Relaxed structures from a DFT study of Mn substituting for Ru at the coincidence interface of RuAl(110) with N-terminated TiN(111)

They can include metastable forms and reference structures, such as a clean host or a free molecule. Learned potentials proposed many of the starting structures, and made any amorphous part.

A periodic cell (Al78MnN84Ru77Ti63, net moment 3.9 μB), relaxed in r2SCAN with the first 68 atoms held:
303
Lattice="-2.9827 8.4365 0 -17.8964 -4.2182 0 0.0428 -0.6317 20.9972" pbc="T T T"
Ti -6.276 -0.769 17.341
Ti -1.321 0.802 17.264
Ti -15.205 1.019 17.34
Ti -4.257 1.421 17.283
Ti -18.213 1.636 17.342
Ti -11.225 5.445 17.327
Ti -3.301 6.458 17.33
Ti -16.229 -4.036 17.393
Ti -11.24 -2.417 17.398
Ti -17.233 -1.185 17.447
Ti -9.238 -0.168 17.371
Ti -12.188 0.432 17.402
Ti -7.21 2.055 17.411
Ti -16.2 3.789 17.416
Ti -5.223 4.242 17.444
Ti -8.235 4.855 17.353
Ti -6.272 7.06 17.384
Ti -14.247 -1.791 17.511
Ti -10.185 2.658 17.452
Ti -13.209 3.204 17.458
Ti -2.273 3.633 17.485
N -17.883 -4.485 18.329
N -19.894 1.172 18.316
N -3.921 3.05 18.325
N -17.866 3.3 18.32
N -6.909 3.782 18.322
N -18.877 -1.853 18.401
N -2.942 0.342 18.428
N -14.887 2.618 18.404
N -9.933 4.431 18.433
N -4.916 5.973 18.383
N -15.898 -2.361 18.492
N -10.828 -0.698 18.526
N -16.986 0.495 18.493
N -5.899 0.877 18.505
N -8.864 1.602 18.53
N -11.845 2.06 18.506
N -12.892 4.904 18.521
N -12.853 -2.908 18.565
N -7.933 -1.406 18.616
N -13.88 -0.031 18.613
N -7.905 6.545 18.618
Ru -12.301 -0.96 19.931
Ru -15.267 -0.964 19.99
Ru -9.402 -0.799 20.03
Ru -6.415 -0.804 19.986
Al -1.974 1.276 20.005
Ru -18.279 -0.886 20.083
Ru -3.489 -0.833 20.1
Al -13.861 1.266 20.127
Ru -9.4 3.31 20.069
Ru -12.399 3.364 20.076
Al -10.833 5.459 20.068
Al -16.813 -3.007 20.161
Al -10.811 -3.02 20.215
Al -19.839 1.221 20.199
Al -16.813 1.253 20.227
Al -10.934 1.277 20.153
Al -7.927 1.266 20.227
Al -4.974 1.277 20.187
Ru -18.278 3.332 20.22
Ru -3.528 3.348 20.229
Ru -15.349 3.351 20.187
Ru -6.46 3.392 20.171
Al -7.901 5.463 20.235
Al -4.966 5.511 20.235
Ru -3.383 7.598 20.181
Al -13.825 -3.034 20.267
Ru -18.409 -2.367 1.17
Ru -15.412 -2.37 1.221
Ru -12.383 -2.345 1.229
Al -13.912 -0.269 1.245
Ru -15.365 1.824 1.18
Ru -12.412 1.824 1.155
Ru -9.445 1.827 1.206
Ru -18.372 1.854 1.209
Ru -6.455 1.857 1.219
Ru -3.453 1.885 1.183
Al -13.864 3.963 1.243
Al -10.917 3.958 1.203
Ru -12.383 6.104 1.183
Ru -9.459 6.089 1.153
Ru -6.474 6.087 1.25
Ru -3.477 6.073 1.215
Al -16.877 -0.264 1.251
Al -10.929 -0.253 1.26
Al -7.909 -0.247 1.274
Al -4.96 -0.238 1.275
Al -2.023 -0.248 1.266
Al -19.9 3.959 1.312
Al -16.865 3.962 1.319
Al -7.972 3.965 1.276
Al -1.932 3.974 1.273
Al -4.983 3.976 1.351
Al -16.913 -2.377 3.336
Al -13.903 -2.377 3.345
Al -10.895 -2.375 3.33
Ru -15.401 -0.27 3.343
Ru -12.413 -0.267 3.338
Al -16.88 1.846 3.326
Al -13.9 1.84 3.316
Al -10.932 1.84 3.32
Al -7.929 1.847 3.337
Al -1.982 1.847 3.336
Al -4.935 1.853 3.343
Ru -12.401 3.948 3.314
Ru -15.374 3.953 3.349
Ru -9.445 3.951 3.326
Al -10.911 6.064 3.323
Al -7.968 6.064 3.325
Ru -18.378 -0.267 3.364
Ru -9.421 -0.265 3.353
Ru -6.441 -0.259 3.35
Ru -3.468 -0.258 3.365
Al -19.87 1.85 3.352
Ru -18.379 3.955 3.375
Ru -6.457 3.954 3.381
Ru -3.449 3.951 3.382
Al -4.948 6.063 3.356
Ru -3.483 8.178 3.367
Ru -15.4 -2.393 5.444
Ru -12.388 -2.387 5.436
Ru -9.419 -2.385 5.436
Al -10.919 -0.27 5.446
Ru -15.395 1.835 5.446
Ru -12.423 1.839 5.422
Ru -9.417 1.841 5.413
Al -10.937 3.942 5.45
Ru -9.433 6.055 5.445
Ru -6.464 6.055 5.433
Ru -18.399 -2.384 5.468
Al -16.893 -0.284 5.486
Al -13.903 -0.283 5.453
Al -7.91 -0.267 5.463
Al -4.96 -0.268 5.476
Al -1.989 -0.281 5.484
Ru -18.364 1.832 5.466
Ru -6.425 1.842 5.462
Ru -3.463 1.839 5.492
Al -19.875 3.939 5.475
Al -16.858 3.946 5.472
Al -13.888 3.943 5.463
Al -7.948 3.944 5.456
Al -1.976 3.948 5.509
Al -4.933 3.951 5.492
Ru -3.456 6.05 5.483
Al -10.895 1.822 7.445
Al -16.913 -2.409 7.511
Al -13.861 -2.386 7.49
Al -10.87 -2.388 7.532
Ru -9.406 -0.285 7.541
Al -13.936 1.822 7.526
Al -7.911 1.828 7.507
Al -10.914 6.042 7.523
Al -7.966 6.044 7.524
Al -5.004 6.041 7.513
Ru -15.389 -0.286 7.59
Ru -12.397 -0.273 7.58
Ru -6.419 -0.289 7.636
Ru -3.493 -0.304 7.622
Al -19.803 1.831 7.572
Al -16.884 1.824 7.56
Al -4.955 1.843 7.593
Al -2 1.822 7.587
Ru -18.348 3.931 7.589
Ru -15.355 3.945 7.621
Ru -12.421 3.918 7.611
Ru -9.435 3.942 7.568
Ru -6.444 3.954 7.585
Ru -3.484 8.079 7.631
Ru -18.403 -0.27 7.652
Ru -3.458 4.009 7.737
Al -7.945 -0.299 9.544
Ru -18.348 -2.486 9.643
Ru -15.419 -2.38 9.592
Ru -12.444 -2.412 9.62
Al -16.888 -0.345 9.562
Al -13.879 -0.252 9.596
Al -10.872 -0.33 9.56
Al -2.084 -0.256 9.609
Ru -12.309 1.839 9.564
Ru -9.38 1.779 9.617
Al -10.863 3.903 9.614
Al -7.947 3.883 9.551
Al -19.817 3.969 9.554
Al -16.888 3.973 9.629
Ru -9.375 -2.426 9.684
Al -5.005 -0.292 9.723
Ru -6.458 1.832 9.72
Ru -3.448 1.805 9.733
Ru -15.417 1.858 9.705
Al -4.986 3.83 9.666
Al -1.891 3.826 9.761
Al -13.856 3.913 9.785
Ru -6.474 5.924 9.761
Ru -9.428 5.989 9.809
Ru -18.308 1.865 9.89
Mn -3.467 6.065 9.853
N -7.936 -1.349 11.178
N -0.005 -0.283 11.198
N -6.959 3.634 11.232
N -2.013 5.256 11.167
N -7.902 6.622 11.17
N -2.957 0.301 11.291
N -16.813 0.524 11.256
N -4.004 3.152 11.292
N -17.849 3.379 11.31
N -9.943 4.334 11.294
N -4.96 5.927 11.265
N -18.872 -1.585 11.361
N -10.931 -0.761 11.419
N -5.913 0.777 11.377
N -14.869 2.851 11.392
N -12.901 4.866 11.371
N -12.88 -2.951 11.475
N -15.886 -2.292 11.477
N -13.86 -0.178 11.481
N -8.937 1.436 11.475
N -11.922 2.165 11.469
Ti -10.62 0.971 12.348
Ti -13.577 1.586 12.297
Ti -2.65 2.01 12.339
Ti -16.529 2.194 12.315
Ti -5.66 2.557 12.348
Ti -19.512 2.793 12.301
Ti -14.535 -3.39 12.404
Ti -17.557 -2.782 12.38
Ti -9.573 -1.849 12.41
Ti -7.609 0.356 12.428
Ti -8.625 3.16 12.381
Ti -3.663 4.795 12.417
Ti -6.587 5.403 12.414
Ti -4.608 7.628 12.409
Ti -12.547 -1.238 12.467
Ti -15.542 -0.632 12.457
Ti -4.618 -0.23 12.469
Ti -18.557 -0.012 12.467
Ti -11.582 3.79 12.516
Ti -14.524 4.417 12.526
Ti -9.569 5.977 12.46
N -1.315 0.859 13.635
N -18.196 1.677 13.624
N -2.302 3.666 13.648
N -5.285 4.24 13.637
N -8.254 4.841 13.65
N -3.288 6.469 13.614
N -6.278 7.042 13.645
N -16.232 -3.997 13.666
N -11.22 -2.372 13.749
N -14.221 -1.79 13.739
N -17.207 -1.159 13.691
N -6.28 -0.79 13.684
N -9.249 -0.186 13.714
N -12.225 0.435 13.738
N -15.213 1.06 13.688
N -4.288 1.45 13.657
N -7.263 2.029 13.674
N -10.235 2.632 13.714
N -13.215 3.232 13.741
N -16.206 3.847 13.733
N -11.227 5.468 13.693
Ti -17.865 -4.534 14.821
Ti -2.964 0.271 14.837
Ti -15.89 -2.293 14.93
Ti -18.88 -1.7 14.862
Ti -7.906 -1.32 14.908
Ti -10.862 -0.72 14.929
Ti -13.876 -0.125 14.937
Ti -16.875 0.51 14.893
Ti -5.949 0.885 14.886
Ti -19.87 1.131 14.862
Ti -8.914 1.503 14.922
Ti -11.904 2.098 14.938
Ti -14.866 2.701 14.924
Ti -3.938 3.117 14.859
Ti -17.861 3.302 14.861
Ti -6.93 3.723 14.858
Ti -9.897 4.331 14.909
Ti -4.977 5.937 14.867
Ti -7.934 6.535 14.884
Ti -12.895 -2.895 14.979
Ti -12.875 4.947 14.954
N -1.644 -0.846 16.048
N -14.537 -3.427 16.125
N -17.539 -2.844 16.062
N -4.618 -0.254 16.102
N -18.54 -0.052 16.098
N -7.591 0.374 16.144
N -13.549 1.552 16.147
N -2.633 1.983 16.055
N -16.544 2.171 16.104
N -5.607 2.583 16.08
N -19.531 2.8 16.053
N -8.581 3.187 16.114
N -11.558 3.765 16.139
N -3.622 4.781 16.06
N -6.594 5.401 16.079
N -9.563 6.005 16.109
N -9.568 -1.828 16.155
N -12.557 -1.245 16.189
N -15.551 -0.668 16.163
N -10.564 0.979 16.158
N -14.532 4.366 16.153

A periodic cell (Al78MnN84Ru77Ti63, net moment 3.9 μB), relaxed in r2SCAN with the first 68 atoms held:
303
Lattice="-2.9827 8.4365 0 -17.8964 -4.2182 0 0.0428 -0.6317 20.9972" pbc="T T T"
Ti -6.276 -0.769 17.341
Ti -1.321 0.802 17.264
Ti -15.205 1.019 17.34
Ti -4.257 1.421 17.283
Ti -18.213 1.636 17.342
Ti -11.225 5.445 17.327
Ti -3.301 6.458 17.33
Ti -16.229 -4.036 17.393
Ti -11.24 -2.417 17.398
Ti -17.233 -1.185 17.447
Ti -9.238 -0.168 17.371
Ti -12.188 0.432 17.402
Ti -7.21 2.055 17.411
Ti -16.2 3.789 17.416
Ti -5.223 4.242 17.444
Ti -8.235 4.855 17.353
Ti -6.272 7.06 17.384
Ti -14.247 -1.791 17.511
Ti -10.185 2.658 17.452
Ti -13.209 3.204 17.458
Ti -2.273 3.633 17.485
N -17.883 -4.485 18.329
N -19.894 1.172 18.316
N -3.921 3.05 18.325
N -17.866 3.3 18.32
N -6.909 3.782 18.322
N -18.877 -1.853 18.401
N -2.942 0.342 18.428
N -14.887 2.618 18.404
N -9.933 4.431 18.433
N -4.916 5.973 18.383
N -15.898 -2.361 18.492
N -10.828 -0.698 18.526
N -16.986 0.495 18.493
N -5.899 0.877 18.505
N -8.864 1.602 18.53
N -11.845 2.06 18.506
N -12.892 4.904 18.521
N -12.853 -2.908 18.565
N -7.933 -1.406 18.616
N -13.88 -0.031 18.613
N -7.905 6.545 18.618
Ru -12.301 -0.96 19.931
Ru -15.267 -0.964 19.99
Ru -9.402 -0.799 20.03
Ru -6.415 -0.804 19.986
Al -1.974 1.276 20.005
Ru -18.279 -0.886 20.083
Ru -3.489 -0.833 20.1
Al -13.861 1.266 20.127
Ru -9.4 3.31 20.069
Ru -12.399 3.364 20.076
Al -10.833 5.459 20.068
Al -16.813 -3.007 20.161
Al -10.811 -3.02 20.215
Al -19.839 1.221 20.199
Al -16.813 1.253 20.227
Al -10.934 1.277 20.153
Al -7.927 1.266 20.227
Al -4.974 1.277 20.187
Ru -18.278 3.332 20.22
Ru -3.528 3.348 20.229
Ru -15.349 3.351 20.187
Ru -6.46 3.392 20.171
Al -7.901 5.463 20.235
Al -4.966 5.511 20.235
Ru -3.383 7.598 20.181
Al -13.825 -3.034 20.267
Ru -18.416 -2.346 1.167
Ru -15.414 -2.349 1.216
Ru -12.382 -2.324 1.225
Al -16.878 -0.245 1.246
Al -13.909 -0.249 1.242
Ru -15.366 1.844 1.179
Ru -12.411 1.845 1.157
Ru -9.446 1.846 1.209
Ru -18.374 1.875 1.206
Ru -6.46 1.876 1.222
Ru -3.459 1.907 1.183
Al -13.864 3.983 1.243
Al -10.915 3.978 1.207
Ru -12.384 6.124 1.183
Ru -9.458 6.11 1.158
Ru -3.483 6.089 1.216
Al -10.929 -0.233 1.261
Al -7.91 -0.228 1.281
Al -4.964 -0.218 1.278
Al -2.031 -0.229 1.263
Al -19.907 3.98 1.308
Al -16.865 3.983 1.315
Al -7.975 3.984 1.28
Al -1.941 3.996 1.273
Ru -6.479 6.105 1.251
Al -4.992 3.998 1.354
Al -16.922 -2.334 3.323
Al -13.897 -2.336 3.333
Al -10.898 -2.337 3.332
Ru -15.404 -0.228 3.333
Ru -12.412 -0.226 3.338
Al -19.876 1.894 3.34
Al -16.886 1.887 3.324
Al -13.902 1.879 3.315
Al -10.928 1.881 3.326
Al -7.932 1.886 3.347
Al -4.952 1.896 3.346
Al -1.996 1.892 3.332
Ru -15.376 3.991 3.345
Ru -12.403 3.988 3.316
Ru -9.443 3.994 3.339
Al -10.917 6.103 3.324
Al -7.959 6.105 3.348
Ru -18.386 -0.22 3.354
Ru -9.425 -0.226 3.357
Ru -6.444 -0.219 3.361
Ru -3.481 -0.211 3.366
Ru -0.513 -0.216 3.362
Ru -18.383 4.001 3.365
Ru -6.468 3.994 3.389
Ru -3.465 3.999 3.384
Al -4.975 6.107 3.362
Ru -18.414 -2.312 5.444
Ru -15.395 -2.322 5.419
Ru -12.397 -2.327 5.438
Ru -9.429 -2.329 5.443
Al -13.909 -0.216 5.447
Ru -15.404 1.897 5.438
Ru -12.427 1.897 5.42
Ru -9.413 1.902 5.428
Ru -9.448 6.113 5.447
Al -16.899 -0.211 5.465
Al -10.92 -0.21 5.45
Al -7.921 -0.207 5.472
Al -4.968 -0.211 5.493
Al -2.012 -0.204 5.48
Ru -18.382 1.905 5.459
Ru -6.436 1.904 5.488
Ru -3.492 1.913 5.491
Al -19.879 4.018 5.454
Al -16.864 4.01 5.464
Al -13.9 4.001 5.461
Al -10.94 3.998 5.457
Al -7.94 4.014 5.487
Al -4.964 4.024 5.507
Al -1.993 4.018 5.494
Ru -6.461 6.122 5.485
Ru -3.467 6.125 5.461
Al -16.896 -2.298 7.464
Al -13.878 -2.308 7.493
Al -10.884 -2.319 7.54
Al -16.906 1.919 7.549
Al -13.944 1.896 7.515
Al -10.903 1.891 7.451
Al -7.911 1.924 7.545
Al -10.937 6.11 7.533
Al -8.024 6.116 7.529
Al -4.904 6.146 7.548
Ru -18.412 -0.168 7.607
Ru -15.404 -0.197 7.58
Ru -12.409 -0.206 7.57
Ru -9.413 -0.214 7.554
Ru -0.498 -0.193 7.563
Al -19.877 1.931 7.568
Al -4.975 1.927 7.622
Al -2.033 1.913 7.553
Ru -18.358 4.028 7.569
Ru -15.374 4.016 7.623
Ru -12.439 3.986 7.604
Ru -9.443 4.011 7.582
Ru -3.508 -0.27 7.692
Ru -6.441 -0.21 7.655
Ru -6.439 4.102 7.709
Ru -3.488 4.059 7.681
Al -10.894 -0.257 9.546
Al -19.885 4.107 9.526
Ru -18.378 -2.267 9.594
Ru -15.459 -2.287 9.579
Ru -12.455 -2.347 9.622
Al -16.908 -0.185 9.565
Al -13.894 -0.196 9.587
Al -7.961 -0.206 9.575
Al -1.949 -0.09 9.572
Ru -9.407 1.846 9.644
Ru -12.324 1.89 9.565
Al -16.919 4.045 9.646
Al -10.907 3.961 9.597
Al -8.005 3.958 9.612
Ru -9.392 -2.349 9.719
Al -5.088 -0.164 9.743
Ru -15.418 1.929 9.69
Ru -3.438 1.879 9.727
Al -1.978 4.002 9.652
Mn -6.489 6.152 9.732
Ru -18.454 2.007 9.78
Ru -6.456 1.972 9.75
Al -13.866 3.977 9.776
Al -4.877 4.017 9.751
Ru -9.505 6.036 9.812
Ru -3.432 6.275 9.893
N -7.939 -1.325 11.183
N -2.945 0.272 11.248
N -19.823 1.005 11.195
N -5.042 5.763 11.193
N -7.905 6.582 11.183
N -2.98 8.088 11.231
N -16.767 0.471 11.341
N -3.973 3.132 11.313
N -17.831 3.344 11.311
N -6.995 3.622 11.263
N -9.946 4.333 11.269
N -18.842 -1.666 11.41
N -10.927 -0.786 11.386
N -5.912 0.767 11.36
N -14.864 2.829 11.406
N -12.904 4.862 11.365
N -12.872 -2.982 11.463
N -15.869 -2.333 11.482
N -13.848 -0.188 11.475
N -8.931 1.406 11.477
N -11.923 2.145 11.474
Ti -10.624 0.951 12.347
Ti -13.571 1.566 12.316
Ti -5.656 2.528 12.348
Ti -19.489 2.75 12.273
Ti -4.61 7.576 12.34
Ti -14.519 -3.428 12.414
Ti -17.525 -2.828 12.38
Ti -9.57 -1.862 12.427
Ti -15.519 -0.659 12.449
Ti -2.616 1.98 12.351
Ti -16.507 2.16 12.356
Ti -8.64 3.138 12.392
Ti -3.649 4.756 12.4
Ti -6.605 5.367 12.4
Ti -12.54 -1.262 12.459
Ti -4.603 -0.262 12.457
Ti -18.518 -0.058 12.472
Ti -7.607 0.34 12.456
Ti -11.59 3.777 12.51
Ti -14.522 4.392 12.54
Ti -9.565 5.975 12.451
N -1.314 0.803 13.629
N -4.286 1.43 13.649
N -18.191 1.65 13.638
N -5.275 4.217 13.635
N -8.251 4.828 13.648
N -3.286 6.44 13.594
N -6.271 7.022 13.625
N -16.219 -4.031 13.674
N -11.219 -2.382 13.748
N -14.206 -1.812 13.746
N -17.195 -1.198 13.696
N -6.274 -0.8 13.684
N -9.251 -0.195 13.718
N -12.22 0.419 13.737
N -15.198 1.036 13.702
N -7.26 2.021 13.676
N -10.24 2.622 13.711
N -13.211 3.222 13.744
N -2.289 3.635 13.654
N -16.201 3.83 13.739
N -11.227 5.457 13.692
Ti -17.865 -4.56 14.81
Ti -2.968 0.249 14.834
Ti -15.881 -2.312 14.936
Ti -18.877 -1.72 14.873
Ti -7.906 -1.329 14.911
Ti -10.862 -0.726 14.928
Ti -13.869 -0.138 14.936
Ti -16.861 0.482 14.902
Ti -5.947 0.873 14.889
Ti -19.859 1.101 14.863
Ti -8.912 1.493 14.927
Ti -11.897 2.093 14.934
Ti -14.86 2.694 14.931
Ti -3.937 3.101 14.859
Ti -17.855 3.283 14.868
Ti -6.929 3.707 14.868
Ti -9.897 4.328 14.901
Ti -4.981 5.921 14.857
Ti -7.938 6.523 14.884
Ti -12.889 -2.911 14.981
Ti -12.872 4.938 14.954
N -1.642 -0.858 16.043
N -14.532 -3.44 16.128
N -17.534 -2.86 16.06
N -4.614 -0.263 16.101
N -18.536 -0.069 16.101
N -7.591 0.368 16.146
N -13.545 1.543 16.148
N -2.629 1.968 16.052
N -16.54 2.158 16.107
N -5.605 2.576 16.08
N -19.531 2.786 16.051
N -8.582 3.182 16.116
N -11.558 3.76 16.14
N -3.619 4.772 16.055
N -6.593 5.392 16.078
N -9.565 5.998 16.11
N -9.566 -1.832 16.155
N -12.553 -1.251 16.19
N -15.543 -0.68 16.168
N -10.564 0.974 16.16
N -14.527 4.358 16.158

A periodic cell (Al78MnN84Ru77Ti63, net moment 3.7 μB), relaxed in r2SCAN with the first 68 atoms held:
303
Lattice="-2.9827 8.4365 0 -17.8964 -4.2182 0 0.0428 -0.6317 20.9972" pbc="T T T"
Ti -6.276 -0.769 17.341
Ti -1.321 0.802 17.264
Ti -15.205 1.019 17.34
Ti -4.257 1.421 17.283
Ti -18.213 1.636 17.342
Ti -11.225 5.445 17.327
Ti -3.301 6.458 17.33
Ti -16.229 -4.036 17.393
Ti -11.24 -2.417 17.398
Ti -17.233 -1.185 17.447
Ti -9.238 -0.168 17.371
Ti -12.188 0.432 17.402
Ti -7.21 2.055 17.411
Ti -16.2 3.789 17.416
Ti -5.223 4.242 17.444
Ti -8.235 4.855 17.353
Ti -6.272 7.06 17.384
Ti -14.247 -1.791 17.511
Ti -10.185 2.658 17.452
Ti -13.209 3.204 17.458
Ti -2.273 3.633 17.485
N -17.883 -4.485 18.329
N -19.894 1.172 18.316
N -3.921 3.05 18.325
N -17.866 3.3 18.32
N -6.909 3.782 18.322
N -18.877 -1.853 18.401
N -2.942 0.342 18.428
N -14.887 2.618 18.404
N -9.933 4.431 18.433
N -4.916 5.973 18.383
N -15.898 -2.361 18.492
N -10.828 -0.698 18.526
N -16.986 0.495 18.493
N -5.899 0.877 18.505
N -8.864 1.602 18.53
N -11.845 2.06 18.506
N -12.892 4.904 18.521
N -12.853 -2.908 18.565
N -7.933 -1.406 18.616
N -13.88 -0.031 18.613
N -7.905 6.545 18.618
Ru -12.301 -0.96 19.931
Ru -15.267 -0.964 19.99
Ru -9.402 -0.799 20.03
Ru -6.415 -0.804 19.986
Al -1.974 1.276 20.005
Ru -18.279 -0.886 20.083
Ru -3.489 -0.833 20.1
Al -13.861 1.266 20.127
Ru -9.4 3.31 20.069
Ru -12.399 3.364 20.076
Al -10.833 5.459 20.068
Al -16.813 -3.007 20.161
Al -10.811 -3.02 20.215
Al -19.839 1.221 20.199
Al -16.813 1.253 20.227
Al -10.934 1.277 20.153
Al -7.927 1.266 20.227
Al -4.974 1.277 20.187
Ru -18.278 3.332 20.22
Ru -3.528 3.348 20.229
Ru -15.349 3.351 20.187
Ru -6.46 3.392 20.171
Al -7.901 5.463 20.235
Al -4.966 5.511 20.235
Ru -3.383 7.598 20.181
Al -13.825 -3.034 20.267
Ru -18.41 -2.357 1.165
Ru -15.41 -2.359 1.217
Ru -12.38 -2.334 1.23
Al -16.873 -0.254 1.244
Al -13.906 -0.259 1.248
Ru -15.363 1.835 1.182
Ru -12.412 1.834 1.159
Ru -9.447 1.834 1.209
Ru -18.37 1.865 1.206
Ru -6.459 1.862 1.219
Ru -3.456 1.892 1.179
Al -13.862 3.972 1.249
Al -10.92 3.965 1.211
Ru -12.384 6.111 1.185
Ru -9.461 6.094 1.156
Ru -6.477 6.092 1.244
Ru -3.477 6.081 1.21
Al -10.928 -0.245 1.269
Al -7.914 -0.241 1.28
Al -4.967 -0.232 1.272
Al -2.026 -0.24 1.258
Al -19.899 3.97 1.306
Al -16.86 3.973 1.32
Al -7.979 3.97 1.277
Al -4.987 3.984 1.345
Al -1.932 3.984 1.264
Al -16.913 -2.357 3.324
Al -13.901 -2.355 3.333
Al -10.89 -2.357 3.342
Ru -18.376 -0.245 3.349
Ru -15.402 -0.247 3.338
Ru -12.41 -0.246 3.349
Al -19.868 1.871 3.339
Al -16.879 1.867 3.328
Al -13.897 1.859 3.327
Al -10.931 1.856 3.335
Al -7.939 1.86 3.345
Al -4.942 1.868 3.336
Al -1.985 1.867 3.325
Ru -12.404 3.964 3.328
Ru -9.448 3.964 3.335
Al -10.92 6.076 3.333
Al -7.964 6.076 3.323
Al -4.958 6.079 3.341
Ru -9.422 -0.252 3.365
Ru -6.447 -0.246 3.355
Ru -3.474 -0.24 3.354
Ru -18.378 3.978 3.369
Ru -15.372 3.972 3.357
Ru -6.462 3.966 3.373
Ru -3.452 3.972 3.366
Ru -3.486 8.196 3.355
Ru -18.401 -2.353 5.444
Ru -15.398 -2.358 5.428
Ru -12.406 -2.359 5.43
Ru -12.42 1.872 5.446
Ru -9.419 1.851 5.438
Ru -9.42 6.076 5.434
Ru -6.451 6.079 5.436
Ru -9.419 -2.365 5.469
Al -7.917 -0.253 5.484
Al -16.896 -0.246 5.469
Al -13.911 -0.243 5.456
Al -10.917 -0.25 5.47
Al -4.957 -0.247 5.471
Al -1.998 -0.246 5.461
Ru -18.376 1.868 5.458
Ru -15.4 1.87 5.451
Ru -6.428 1.859 5.463
Ru -3.471 1.869 5.475
Al -19.878 3.977 5.458
Al -16.863 3.975 5.479
Al -13.891 3.974 5.49
Al -10.932 3.966 5.471
Al -7.941 3.961 5.453
Al -4.941 3.974 5.466
Al -1.977 3.978 5.475
Ru -3.465 6.084 5.453
Al -16.915 -2.354 7.479
Al -10.937 -2.353 7.51
Al -13.88 -2.347 7.494
Al -10.894 1.848 7.476
Al -7.891 1.849 7.515
Al -13.952 1.873 7.541
Al -10.859 6.063 7.508
Al -7.956 6.067 7.516
Al -4.947 6.077 7.533
Ru -9.404 -0.316 7.636
Ru -6.409 -0.268 7.641
Ru -3.489 -0.281 7.612
Ru -0.514 -0.269 7.569
Ru -18.414 -0.217 7.614
Ru -15.413 -0.241 7.588
Ru -12.422 -0.234 7.577
Al -19.866 1.877 7.552
Al -16.907 1.876 7.554
Al -4.948 1.866 7.584
Al -2.011 1.861 7.553
Ru -18.368 3.979 7.58
Ru -9.405 3.96 7.565
Ru -6.419 3.997 7.581
Ru -3.46 4 7.636
Ru -15.37 3.981 7.65
Ru -12.411 4.012 7.705
Al -19.908 4.018 9.528
Ru -18.381 -2.373 9.61
Ru -12.467 -2.366 9.639
Ru -15.461 -2.343 9.575
Al -16.93 -0.278 9.567
Al -13.915 -0.224 9.593
Al -10.943 -0.224 9.564
Al -7.861 -0.228 9.594
Al -2.042 -0.217 9.583
Ru -9.338 1.791 9.616
Ru -12.338 1.868 9.583
Al -10.771 3.826 9.605
Al -7.891 3.924 9.553
Al -4.889 3.93 9.636
Al -16.93 4.003 9.641
Al -4.986 -0.266 9.727
Ru -3.432 1.837 9.722
Ru -15.489 1.858 9.723
Ru -6.411 1.894 9.712
Al -1.972 3.932 9.671
Mn -9.36 -2.408 9.774
Ru -18.472 1.947 9.806
Al -13.918 3.888 9.834
Ru -9.42 5.985 9.794
Ru -6.432 5.994 9.763
Ru -3.534 6.159 9.864
N -7.952 -1.339 11.168
N -0.011 -0.315 11.227
N -1.964 5.24 11.18
N -7.908 6.622 11.184
N -2.955 0.302 11.273
N -16.752 0.498 11.294
N -3.999 3.144 11.289
N -17.844 3.348 11.306
N -6.98 3.601 11.264
N -9.971 4.347 11.294
N -12.919 4.892 11.329
N -5.013 5.906 11.268
N -18.854 -1.625 11.387
N -10.908 -0.804 11.369
N -5.922 0.776 11.365
N -14.865 2.844 11.396
N -12.874 -2.975 11.472
N -15.878 -2.313 11.477
N -13.842 -0.185 11.479
N -8.934 1.42 11.481
N -11.929 2.153 11.481
Ti -10.621 0.965 12.347
Ti -13.575 1.571 12.325
Ti -2.636 2.003 12.339
Ti -5.66 2.547 12.343
Ti -19.496 2.781 12.285
Ti -14.536 -3.411 12.408
Ti -17.543 -2.798 12.382
Ti -16.51 2.173 12.356
Ti -8.636 3.148 12.377
Ti -3.657 4.773 12.396
Ti -6.609 5.374 12.42
Ti -9.574 5.98 12.442
Ti -4.608 7.625 12.399
Ti -9.58 -1.848 12.468
Ti -12.544 -1.256 12.462
Ti -15.528 -0.647 12.451
Ti -4.625 -0.238 12.471
Ti -18.538 -0.029 12.454
Ti -7.611 0.35 12.457
Ti -11.596 3.796 12.491
Ti -14.541 4.399 12.555
N -1.316 0.846 13.639
N -18.195 1.664 13.63
N -2.297 3.661 13.646
N -5.282 4.232 13.635
N -8.256 4.838 13.644
N -3.29 6.457 13.606
N -6.278 7.037 13.641
N -16.225 -4.014 13.669
N -11.222 -2.377 13.749
N -14.211 -1.805 13.741
N -17.199 -1.174 13.69
N -6.28 -0.795 13.684
N -9.255 -0.183 13.717
N -12.219 0.424 13.732
N -15.204 1.046 13.697
N -4.287 1.445 13.656
N -7.266 2.027 13.68
N -10.242 2.627 13.709
N -13.214 3.228 13.744
N -16.207 3.836 13.737
N -11.23 5.462 13.69
Ti -17.866 -4.543 14.817
Ti -2.97 0.265 14.841
Ti -15.88 -2.304 14.932
Ti -18.88 -1.709 14.867
Ti -7.904 -1.324 14.914
Ti -10.867 -0.723 14.93
Ti -13.875 -0.131 14.935
Ti -16.871 0.494 14.898
Ti -5.95 0.883 14.891
Ti -19.867 1.12 14.858
Ti -8.917 1.492 14.923
Ti -11.904 2.098 14.933
Ti -14.863 2.697 14.934
Ti -3.943 3.112 14.857
Ti -17.855 3.296 14.865
Ti -6.93 3.712 14.866
Ti -9.903 4.33 14.898
Ti -4.982 5.931 14.867
Ti -7.94 6.531 14.888
Ti -12.886 -2.9 14.977
Ti -12.877 4.941 14.958
N -1.644 -0.851 16.046
N -14.535 -3.433 16.127
N -17.536 -2.848 16.06
N -4.617 -0.257 16.102
N -18.539 -0.058 16.099
N -7.591 0.372 16.146
N -13.547 1.546 16.148
N -2.632 1.98 16.052
N -16.543 2.164 16.107
N -5.607 2.582 16.081
N -19.53 2.794 16.051
N -8.584 3.185 16.112
N -11.558 3.763 16.139
N -3.621 4.779 16.056
N -6.596 5.396 16.079
N -9.565 5.999 16.11
N -9.568 -1.83 16.156
N -12.558 -1.247 16.192
N -15.548 -0.675 16.166
N -10.566 0.979 16.159
N -14.53 4.361 16.159
